Relaxed structures from a DFT study of Ta on Co's site in Co (Fm-3m)

They can include metastable forms and reference structures, such as a clean host or a free molecule. Learned potentials proposed many of the starting structures, and made any amorphous part.

A periodic cell (Co107Ta, net moment 179.4 μB), relaxed in RPBE:
108
Lattice="0 -10.6665 0 -10.6665 0 0 0 0 -10.6665" pbc="T T T"
Co -5.337 -10.663 -8.894
Co -7.138 -8.889 -8.895
Co -3.537 -8.889 -8.895
Ta -0.004 -8.889 -8.895
Co -8.838 -7.056 -8.895
Co -5.337 -7.115 -8.894
Co -1.836 -7.057 -8.894
Co -0.004 -5.356 -8.894
Co -7.102 -5.32 -8.894
Co -3.573 -5.32 -8.894
Co -8.897 -3.556 -8.894
Co -5.337 -3.556 -8.895
Co -1.778 -3.556 -8.894
Co -7.102 -1.791 -8.894
Co -3.573 -1.791 -8.895
Co -0.004 -1.755 -8.894
Co -8.838 -0.055 -8.895
Co -1.836 -0.055 -8.895
Co -8.838 -8.889 -7.062
Co -5.337 -8.889 -7.121
Co -1.836 -8.889 -7.062
Co -7.109 -7.105 -7.11
Co -3.566 -7.105 -7.11
Co -0.004 -7.056 -7.062
Co -8.886 -5.327 -7.11
Co -5.337 -5.329 -7.114
Co -1.788 -5.327 -7.11
Co -7.11 -3.556 -7.114
Co -3.564 -3.556 -7.114
Co -0.004 -3.556 -7.121
Co -8.886 -1.784 -7.11
Co -5.337 -1.782 -7.114
Co -1.788 -1.784 -7.11
Co -0.004 -0.055 -7.062
Co -7.109 -0.007 -7.11
Co -3.566 -0.007 -7.11
Co -0.004 -8.889 -5.362
Co -7.102 -8.889 -5.326
Co -3.573 -8.889 -5.326
Co -8.886 -7.105 -5.333
Co -5.337 -7.108 -5.334
Co -1.788 -7.105 -5.333
Co -7.111 -5.33 -5.335
Co -3.563 -5.33 -5.335
Co -0.004 -5.32 -5.326
Co -8.89 -3.556 -5.335
Co -5.337 -3.556 -5.337
Co -1.785 -3.556 -5.334
Co -7.111 -1.782 -5.335
Co -3.563 -1.782 -5.335
Co -0.004 -1.791 -5.326
Co -8.886 -0.007 -5.333
Co -5.337 -0.003 -5.335
Co -1.788 -0.007 -5.333
Co -0.004 -10.663 -3.561
Co -8.897 -8.889 -3.561
Co -5.337 -8.889 -3.561
Co -1.778 -8.889 -3.561
Co -7.11 -7.108 -3.561
Co -3.564 -7.108 -3.561
Co -0.004 -7.115 -3.561
Co -8.89 -5.329 -3.561
Co -5.337 -5.332 -3.561
Co -1.785 -5.329 -3.561
Co -7.113 -3.556 -3.561
Co -3.561 -3.556 -3.561
Co -0.004 -3.556 -3.561
Co -8.89 -1.782 -3.561
Co -5.337 -1.78 -3.561
Co -1.785 -1.782 -3.561
Co -7.11 -0.003 -3.561
Co -3.564 -0.003 -3.561
Co -7.102 -8.889 -1.797
Co -3.573 -8.889 -1.797
Co -0.004 -8.889 -1.761
Co -8.886 -7.105 -1.79
Co -5.337 -7.108 -1.788
Co -1.788 -7.105 -1.79
Co -7.111 -5.33 -1.787
Co -3.563 -5.329 -1.787
Co -0.004 -5.32 -1.797
Co -8.89 -3.556 -1.788
Co -5.337 -3.556 -1.785
Co -1.785 -3.556 -1.788
Co -7.111 -1.782 -1.787
Co -3.563 -1.782 -1.787
Co -0.004 -1.791 -1.797
Co -8.886 -0.007 -1.79
Co -5.337 -0.003 -1.788
Co -1.788 -0.007 -1.79
Co -8.838 -8.889 -0.06
Co -1.836 -8.889 -0.06
Co -0.004 -7.057 -0.061
Co -0.004 -0.055 -0.06
Co -5.337 -8.889 -0.002
Co -7.109 -7.105 -0.012
Co -3.566 -7.105 -0.012
Co -8.886 -5.327 -0.012
Co -5.337 -5.329 -0.009
Co -1.788 -5.327 -0.012
Co -7.11 -3.556 -0.009
Co -3.564 -3.556 -0.009
Co -0.004 -3.556 -0.002
Co -8.886 -1.784 -0.012
Co -5.337 -1.782 -0.009
Co -1.788 -1.784 -0.012
Co -7.109 -0.007 -0.012
Co -3.566 -0.007 -0.012

A periodic cell (Co107Ta, net moment 178.4 μB), relaxed in RPBE:
108
Lattice="0 -10.6665 0 -10.6665 0 0 0 0 -10.6665" pbc="T T T"
Co -5.333 -8.889 -10.662
Co 0 -3.555 -10.662
Co -5.333 -10.662 -8.889
Co -7.136 -8.889 -8.889
Co -3.531 -8.889 -8.889
Ta 0 -8.889 -8.889
Co -8.834 -7.056 -8.889
Co -5.333 -7.115 -8.889
Co -1.833 -7.056 -8.889
Co 0 -5.358 -8.889
Co -7.097 -5.32 -8.889
Co -3.569 -5.32 -8.889
Co -8.893 -3.555 -8.889
Co -5.333 -3.555 -8.889
Co -1.774 -3.555 -8.889
Co -7.097 -1.791 -8.889
Co -3.569 -1.791 -8.889
Co 0 -1.753 -8.889
Co -8.834 -0.055 -8.889
Co -1.833 -0.055 -8.889
Co -8.834 -8.889 -7.056
Co -5.333 -8.889 -7.115
Co -1.833 -8.889 -7.056
Co -7.105 -7.104 -7.104
Co -3.561 -7.104 -7.104
Co 0 -7.056 -7.056
Co -8.882 -5.327 -7.104
Co -5.333 -5.328 -7.108
Co -1.785 -5.327 -7.104
Co -7.106 -3.555 -7.108
Co -3.56 -3.555 -7.108
Co 0 -3.555 -7.115
Co -8.882 -1.784 -7.104
Co -5.333 -1.783 -7.108
Co -1.785 -1.784 -7.104
Co 0 -0.055 -7.056
Co -7.105 -0.007 -7.104
Co -3.561 -0.007 -7.104
Co 0 -8.889 -5.358
Co -7.097 -8.889 -5.32
Co -3.569 -8.889 -5.32
Co -8.882 -7.104 -5.327
Co -5.333 -7.108 -5.328
Co -1.785 -7.104 -5.327
Co -7.107 -5.329 -5.329
Co -3.56 -5.329 -5.329
Co 0 -5.32 -5.32
Co -8.886 -3.555 -5.328
Co -5.333 -3.555 -5.331
Co -1.781 -3.555 -5.328
Co -7.107 -1.782 -5.329
Co -3.56 -1.782 -5.329
Co 0 -1.791 -5.32
Co -8.882 -0.007 -5.327
Co -5.333 -0.003 -5.328
Co -1.785 -0.007 -5.327
Co 0 -10.662 -3.555
Co -8.893 -8.889 -3.555
Co -5.333 -8.889 -3.555
Co -1.774 -8.889 -3.555
Co -7.106 -7.108 -3.555
Co -3.56 -7.108 -3.555
Co 0 -7.115 -3.555
Co -8.886 -5.328 -3.555
Co -5.333 -5.331 -3.555
Co -1.781 -5.328 -3.555
Co -7.109 -3.555 -3.555
Co -3.557 -3.555 -3.555
Co 0 -3.555 -3.555
Co -8.886 -1.783 -3.555
Co -5.333 -1.78 -3.555
Co -1.781 -1.783 -3.555
Co -7.106 -0.003 -3.555
Co -3.56 -0.003 -3.555
Co -7.097 -8.889 -1.791
Co -3.569 -8.889 -1.791
Co 0 -8.889 -1.753
Co -8.882 -7.104 -1.784
Co -5.333 -7.108 -1.783
Co -1.785 -7.104 -1.784
Co -7.107 -5.329 -1.782
Co -3.56 -5.329 -1.782
Co 0 -5.32 -1.791
Co -8.886 -3.555 -1.783
Co -5.333 -3.555 -1.78
Co -1.781 -3.555 -1.783
Co -7.107 -1.782 -1.782
Co -3.56 -1.782 -1.782
Co 0 -1.791 -1.791
Co -8.882 -0.007 -1.784
Co -5.333 -0.003 -1.783
Co -1.785 -0.007 -1.784
Co -8.834 -8.889 -0.055
Co -1.833 -8.889 -0.055
Co 0 -7.056 -0.055
Co 0 -0.055 -0.055
Co -7.105 -7.104 -0.007
Co -3.561 -7.104 -0.007
Co -8.882 -5.327 -0.007
Co -5.333 -5.328 -0.003
Co -1.785 -5.327 -0.007
Co -7.106 -3.555 -0.003
Co -3.56 -3.555 -0.003
Co -8.882 -1.784 -0.007
Co -5.333 -1.783 -0.003
Co -1.785 -1.784 -0.007
Co -7.105 -0.007 -0.007
Co -3.561 -0.007 -0.007

A periodic cell (Co107Ta, net moment 168.4 μB), relaxed in PBEsol:
108
Lattice="0 -10.3999 0 -10.3999 0 0 0 0 -10.3999" pbc="T T T"
Co -5.2 -8.667 -10.397
Co 0 -3.467 -10.397
Co -5.2 -10.397 -8.667
Co -6.954 -8.667 -8.667
Co -3.445 -8.667 -8.667
Ta 0 -8.667 -8.667
Co -8.612 -6.879 -8.667
Co -5.2 -6.936 -8.667
Co -1.788 -6.879 -8.667
Co -6.92 -5.187 -8.667
Co -3.48 -5.187 -8.667
Co 0 -5.221 -8.667
Co -8.669 -3.467 -8.667
Co -5.2 -3.467 -8.667
Co -1.731 -3.467 -8.667
Co -6.92 -1.747 -8.667
Co -3.48 -1.747 -8.667
Co 0 -1.712 -8.667
Co -8.612 -0.054 -8.667
Co -1.788 -0.054 -8.667
Co -8.612 -8.667 -6.879
Co -5.2 -8.667 -6.936
Co -1.788 -8.667 -6.879
Co -6.926 -6.927 -6.927
Co -3.474 -6.927 -6.927
Co 0 -6.879 -6.879
Co -8.66 -5.193 -6.927
Co -5.2 -5.196 -6.931
Co -1.74 -5.193 -6.927
Co -6.929 -3.467 -6.931
Co -3.471 -3.467 -6.931
Co 0 -3.467 -6.936
Co -8.66 -1.74 -6.927
Co -5.2 -1.738 -6.931
Co -1.74 -1.74 -6.927
Co 0 -0.054 -6.879
Co -6.926 -0.007 -6.927
Co -3.474 -0.007 -6.927
Co -6.92 -8.667 -5.187
Co -3.48 -8.667 -5.187
Co 0 -8.667 -5.221
Co -8.66 -6.927 -5.193
Co -5.2 -6.931 -5.196
Co -1.74 -6.927 -5.193
Co -6.93 -5.196 -5.196
Co -3.47 -5.196 -5.196
Co 0 -5.187 -5.187
Co -8.664 -3.467 -5.196
Co -5.2 -3.467 -5.198
Co -1.736 -3.467 -5.196
Co -6.93 -1.737 -5.196
Co -3.47 -1.737 -5.196
Co 0 -1.747 -5.187
Co -8.66 -0.007 -5.193
Co -5.2 -0.003 -5.196
Co -1.74 -0.007 -5.193
Co 0 -10.397 -3.467
Co -8.669 -8.667 -3.467
Co -5.2 -8.667 -3.467
Co -1.731 -8.667 -3.467
Co -6.929 -6.931 -3.467
Co -3.471 -6.931 -3.467
Co 0 -6.936 -3.467
Co -8.664 -5.196 -3.467
Co -5.2 -5.198 -3.467
Co -1.736 -5.196 -3.467
Co -6.932 -3.467 -3.467
Co -3.468 -3.467 -3.467
Co 0 -3.467 -3.467
Co -8.664 -1.738 -3.467
Co -5.2 -1.735 -3.467
Co -1.736 -1.738 -3.467
Co -6.929 -0.003 -3.467
Co -3.471 -0.003 -3.467
Co -6.92 -8.667 -1.747
Co -3.48 -8.667 -1.747
Co 0 -8.667 -1.712
Co -8.66 -6.927 -1.74
Co -5.2 -6.931 -1.738
Co -1.74 -6.927 -1.74
Co -6.93 -5.196 -1.737
Co -3.47 -5.196 -1.737
Co 0 -5.187 -1.747
Co -8.664 -3.467 -1.738
Co -5.2 -3.467 -1.735
Co -1.736 -3.467 -1.738
Co -6.93 -1.737 -1.737
Co -3.47 -1.737 -1.737
Co 0 -1.747 -1.747
Co -8.66 -0.007 -1.74
Co -5.2 -0.003 -1.738
Co -1.74 -0.007 -1.74
Co -8.612 -8.667 -0.054
Co -1.788 -8.667 -0.054
Co 0 -6.879 -0.054
Co 0 -0.054 -0.054
Co -6.926 -6.927 -0.007
Co -3.474 -6.927 -0.007
Co -8.66 -5.193 -0.007
Co -5.2 -5.196 -0.003
Co -1.74 -5.193 -0.007
Co -6.929 -3.467 -0.003
Co -3.471 -3.467 -0.003
Co -8.66 -1.74 -0.007
Co -5.2 -1.738 -0.003
Co -1.74 -1.74 -0.007
Co -6.926 -0.007 -0.007
Co -3.474 -0.007 -0.007
